Relaxed structures: I4/mmm NbGa3(001) on Fm-3m Al(100)

5 cells of NbGa3(001) on 9 of Al(100), with [2-10] along [011]; the film is strained by −0.1% and −0.1% in the plane and +0.1% along its normal. The learned potential PET-MAD placed the film on the substrate, for up to three pairs of terminations. DFT then relaxed up to 6 Å on each side of the interface, with the rest of the substrate held and the rest of the film rigid, and the same atoms of each slab alone.

The interface (54 Al, 45 Ga and 15 Nb atoms), relaxed in r2SCAN+rVV10:
114
Lattice="8.4381 0 0 0 8.4381 0 0 0 38.4" pbc="T T F"
Al 1.404 1.403 7.547
Al 4.217 1.403 7.547
Al 7.029 1.403 7.547
Al 1.404 4.216 7.547
Al 4.217 4.216 7.547
Al 7.029 4.216 7.547
Al 1.404 7.028 7.547
Al 4.217 7.028 7.547
Al 7.029 7.028 7.547
Al 2.81 2.811 9.576
Al 5.623 2.811 9.576
Al 8.435 2.811 9.576
Al 2.81 5.624 9.576
Al 5.623 5.624 9.576
Al 8.435 5.624 9.576
Al 2.81 8.436 9.576
Al 5.623 8.436 9.576
Al 8.435 8.436 9.576
Al 1.406 1.406 11.59
Al 4.219 1.406 11.59
Al 7.031 1.406 11.59
Al 1.406 4.219 11.59
Al 4.219 4.219 11.59
Al 7.031 4.219 11.59
Al 1.406 7.032 11.59
Al 4.219 7.032 11.59
Al 7.031 7.032 11.59
Al 8.437 2.838 13.54
Al 2.787 5.625 13.542
Al 5.644 5.63 13.544
Al 8.432 8.409 13.542
Al 2.829 0.008 13.567
Al 5.626 0.017 13.574
Al 2.806 2.801 13.575
Al 5.601 2.808 13.57
Al 8.434 5.625 13.616
Al 1.369 1.325 15.418
Al 7.064 1.483 15.422
Al 4.114 4.248 15.424
Al 4.308 7.025 15.421
Al 1.276 4.096 15.621
Al 6.896 4.311 15.559
Al 1.524 6.934 15.563
Al 7.139 7.149 15.623
Al 4.208 1.416 15.697
Al 8.412 5.623 17.617
Al 0.602 8.393 17.638
Al 6.172 0.504 17.664
Al 2.186 2.305 17.678
Al 7.763 2.861 17.654
Al 4.982 3.498 17.72
Al 2.669 5.024 17.678
Al 5.712 6.214 17.67
Al 3.39 7.743 17.715
Ga 0.841 3.945 19.629
Ga 7.532 7.304 19.618
Ga 2.522 0.62 19.757
Ga 5.854 2.186 19.759
Nb 6.717 4.744 19.835
Ga 4.188 5.623 19.799
Nb 1.657 6.503 19.835
Nb 8.408 1.405 19.905
Nb 3.343 3.133 19.98
Nb 5.031 8.113 19.977
Ga 7.57 3.088 22.047
Ga 8.405 5.625 22.018
Ga 0.801 8.16 22.047
Ga 6.715 0.55 22.067
Ga 4.186 1.405 22.088
Ga 1.657 2.259 22.068
Ga 5.038 3.932 22.076
Ga 2.485 4.793 22.064
Ga 5.887 6.456 22.063
Ga 3.333 7.316 22.076
Nb 0.805 3.94 24.238
Nb 4.185 5.624 24.247
Nb 7.565 7.309 24.238
Nb 2.494 0.557 24.255
Ga 8.404 1.405 24.276
Nb 5.878 2.253 24.255
Ga 3.339 3.091 24.289
Ga 6.717 4.783 24.272
Ga 1.653 6.465 24.272
Ga 5.032 8.157 24.288
Ga 6.715 0.562 26.459
Ga 4.186 1.405 26.459
Ga 1.653 2.25 26.459
Ga 7.561 3.092 26.459
Ga 5.028 3.938 26.459
Ga 2.498 4.78 26.459
Ga 8.403 5.625 26.459
Ga 5.873 6.468 26.459
Ga 3.34 7.313 26.459
Ga 0.811 8.155 26.459
Nb 8.405 1.407 28.56
Nb 3.342 3.094 28.56
Nb 6.717 4.782 28.56
Nb 1.654 6.469 28.56
Nb 5.029 8.157 28.56
Ga 2.499 0.564 28.72
Ga 5.875 2.252 28.72
Ga 0.812 3.94 28.72
Ga 4.187 5.627 28.72
Ga 7.562 7.315 28.72
Ga 6.713 0.563 30.894
Ga 4.182 1.412 30.885
Ga 1.65 2.251 30.894
Ga 7.557 3.1 30.885
Ga 5.026 3.938 30.894
Ga 2.494 4.787 30.885
Ga 8.401 5.626 30.894
Ga 5.869 6.475 30.885
Ga 3.338 7.314 30.894
Ga 0.806 8.163 30.885

The strained slab of I4/mmm NbGa3(001) alone (45 Ga and 15 Nb atoms), relaxed in r2SCAN+rVV10:
60
Lattice="8.4381 0 0 0 8.4381 0 0 0 25.6" pbc="T T F"
Ga 2.485 0.558 7.116
Ga 5.863 2.249 7.117
Ga 0.804 3.939 7.111
Ga 4.177 5.623 7.115
Ga 7.552 7.314 7.118
Nb 8.394 1.409 7.599
Nb 3.332 3.091 7.598
Nb 6.71 4.78 7.598
Nb 1.644 6.468 7.598
Nb 5.019 8.157 7.599
Ga 6.707 0.562 9.65
Ga 4.176 1.406 9.649
Ga 1.644 2.25 9.649
Ga 7.552 3.094 9.65
Ga 5.019 3.938 9.649
Ga 2.488 4.781 9.648
Ga 8.395 5.625 9.649
Ga 5.864 6.469 9.648
Ga 3.332 7.312 9.649
Ga 0.801 8.157 9.649
Ga 8.395 1.406 11.823
Ga 3.332 3.094 11.821
Ga 6.707 4.781 11.822
Ga 1.644 6.469 11.821
Ga 5.019 8.156 11.821
Nb 2.488 0.562 11.897
Nb 5.863 2.249 11.897
Nb 0.8 3.937 11.896
Nb 4.176 5.625 11.897
Nb 7.551 7.312 11.897
Ga 6.705 0.562 14.08
Ga 4.176 1.405 14.079
Ga 1.642 2.25 14.08
Ga 7.551 3.092 14.079
Ga 5.018 3.938 14.08
Ga 2.488 4.78 14.079
Ga 8.393 5.625 14.08
Ga 5.863 6.468 14.079
Ga 3.33 7.313 14.08
Ga 0.8 8.155 14.079
Nb 8.394 1.407 16.18
Nb 3.332 3.094 16.18
Nb 6.707 4.782 16.18
Nb 1.644 6.47 16.18
Nb 5.019 8.157 16.18
Ga 2.489 0.564 16.34
Ga 5.864 2.252 16.34
Ga 0.801 3.94 16.34
Ga 4.177 5.627 16.34
Ga 7.552 7.315 16.34
Ga 6.703 0.563 18.514
Ga 4.171 1.412 18.505
Ga 1.64 2.251 18.514
Ga 7.547 3.1 18.505
Ga 5.015 3.938 18.514
Ga 2.484 4.788 18.505
Ga 8.39 5.626 18.514
Ga 5.859 6.475 18.505
Ga 3.328 7.314 18.514
Ga 0.796 8.163 18.505

The interface (54 Al, 45 Ga and 15 Nb atoms), relaxed in r2SCAN+rVV10:
114
Lattice="8.4381 0 0 0 8.4381 0 0 0 38.4" pbc="T T F"
Al 1.404 1.403 7.479
Al 4.217 1.403 7.479
Al 7.029 1.403 7.479
Al 1.404 4.216 7.479
Al 4.217 4.216 7.479
Al 7.029 4.216 7.479
Al 1.404 7.028 7.479
Al 4.217 7.028 7.479
Al 7.029 7.028 7.479
Al 2.81 2.811 9.509
Al 5.623 2.811 9.509
Al 8.435 2.811 9.509
Al 2.81 5.624 9.509
Al 5.623 5.624 9.509
Al 8.435 5.624 9.509
Al 2.81 8.436 9.509
Al 5.623 8.436 9.509
Al 8.435 8.436 9.509
Al 1.406 1.406 11.523
Al 4.219 1.406 11.523
Al 7.031 1.406 11.523
Al 1.406 4.219 11.523
Al 4.219 4.219 11.523
Al 7.031 4.219 11.523
Al 1.406 7.032 11.523
Al 4.219 7.032 11.523
Al 7.031 7.032 11.523
Al 2.829 -0.001 13.531
Al 2.819 2.819 13.549
Al 5.629 2.818 13.533
Al 8.428 2.808 13.549
Al 2.818 5.633 13.53
Al 5.62 5.631 13.519
Al 8.423 5.629 13.53
Al 0.002 8.422 13.532
Al 5.633 8.429 13.519
Al 1.41 1.394 15.466
Al 4.244 1.374 15.477
Al 7.008 1.392 15.477
Al 1.407 4.242 15.47
Al 4.238 4.238 15.486
Al 7.026 4.248 15.486
Al 1.4 7.02 15.474
Al 4.249 7.019 15.493
Al 7.01 7.04 15.494
Al 2.813 2.823 17.28
Al 8.427 2.79 17.288
Al 0.045 8.423 17.336
Al 2.851 8.437 17.332
Al 5.629 2.811 17.36
Al 2.783 5.64 17.388
Al 5.605 5.62 17.421
Al 8.418 5.63 17.389
Al 5.665 0.007 17.481
Ga 7.014 6.637 19.62
Ga 4.423 7.462 19.645
Ga 7.803 0.754 19.709
Ga 5.296 1.561 19.701
Ga 6.163 4.086 19.683
Ga 3.642 4.902 19.714
Ga 1.138 5.775 19.711
Ga 1.881 8.308 19.718
Ga 2.775 2.386 19.761
Ga 0.259 3.286 19.75
Nb 3.625 0.724 21.82
Nb 6.994 2.4 21.827
Nb 1.925 4.094 21.838
Nb 5.303 5.786 21.809
Nb 0.245 7.46 21.817
Ga 1.085 1.556 21.913
Ga 4.467 3.255 21.914
Ga 7.829 4.94 21.888
Ga 2.779 6.628 21.903
Ga 6.152 8.305 21.878
Ga 7.838 0.715 24.061
Ga 5.309 1.56 24.061
Ga 2.777 2.403 24.066
Ga 0.243 3.248 24.065
Ga 6.151 4.096 24.061
Ga 3.623 4.941 24.063
Ga 1.084 5.78 24.061
Ga 6.993 6.624 24.057
Ga 4.467 7.467 24.059
Ga 1.931 8.31 24.062
Nb 1.088 1.561 26.194
Nb 4.463 3.249 26.194
Nb 7.838 4.936 26.194
Nb 2.776 6.624 26.194
Nb 6.151 8.312 26.194
Ga 3.62 0.717 26.329
Ga 6.995 2.405 26.329
Ga 1.932 4.092 26.329
Ga 5.307 5.78 26.329
Ga 0.244 7.467 26.329
Ga 7.842 0.72 28.442
Ga 5.309 1.562 28.442
Ga 2.779 2.407 28.442
Ga 0.246 3.249 28.442
Ga 6.154 4.095 28.442
Ga 3.622 4.937 28.442
Ga 1.091 5.782 28.442
Ga 6.997 6.625 28.442
Ga 4.466 7.47 28.442
Ga 1.934 8.312 28.442
Nb 3.622 0.719 30.478
Nb 6.997 2.407 30.478
Nb 1.935 4.095 30.478
Nb 5.31 5.782 30.478
Nb 0.247 7.47 30.478
Ga 1.093 1.558 30.945
Ga 4.469 3.246 30.945
Ga 7.844 4.934 30.945
Ga 2.781 6.621 30.945
Ga 6.156 8.309 30.945

The strained slab of I4/mmm NbGa3(001) alone (45 Ga and 15 Nb atoms), relaxed in r2SCAN+rVV10:
60
Lattice="8.4381 0 0 0 8.4381 0 0 0 25.6" pbc="T T F"
Ga 7.843 0.716 7.195
Ga 5.309 1.555 7.205
Ga 2.775 2.406 7.187
Ga 0.245 3.245 7.202
Ga 6.156 4.092 7.183
Ga 3.625 4.936 7.156
Ga 1.094 5.777 7.186
Ga 7.004 6.624 7.199
Ga 4.472 7.464 7.189
Ga 1.937 8.313 7.214
Ga 4.465 3.251 9.334
Ga 7.843 4.934 9.348
Ga 2.784 6.618 9.339
Ga 1.091 1.561 9.355
Ga 6.157 8.309 9.352
Nb 3.624 0.716 9.488
Nb 6.996 2.404 9.489
Nb 1.935 4.091 9.487
Nb 5.314 5.778 9.487
Nb 0.252 7.465 9.49
Ga 7.843 0.715 11.654
Ga 5.31 1.56 11.651
Ga 2.78 2.404 11.652
Ga 0.247 3.247 11.654
Ga 6.154 4.09 11.652
Ga 3.624 4.934 11.652
Ga 1.094 5.778 11.652
Ga 7 6.621 11.654
Ga 4.468 7.465 11.652
Ga 1.937 8.309 11.652
Nb 1.092 1.559 13.813
Nb 4.468 3.246 13.813
Nb 7.843 4.934 13.813
Nb 2.78 6.622 13.813
Nb 6.155 8.309 13.813
Ga 3.624 0.715 13.948
Ga 6.999 2.402 13.948
Ga 1.937 4.09 13.948
Ga 5.312 5.777 13.948
Ga 0.249 7.465 13.948
Ga 7.846 0.717 16.061
Ga 5.314 1.559 16.061
Ga 2.783 2.405 16.061
Ga 0.251 3.247 16.061
Ga 6.158 4.092 16.061
Ga 3.626 4.935 16.061
Ga 1.095 5.78 16.061
Ga 7.001 6.622 16.061
Ga 4.471 7.468 16.061
Ga 1.938 8.31 16.061
Nb 3.627 0.717 18.097
Nb 7.002 2.405 18.097
Nb 1.939 4.092 18.097
Nb 5.314 5.78 18.097
Nb 0.252 7.467 18.097
Ga 1.098 1.556 18.565
Ga 4.473 3.244 18.565
Ga 7.848 4.931 18.565
Ga 2.785 6.619 18.565
Ga 6.161 8.306 18.565
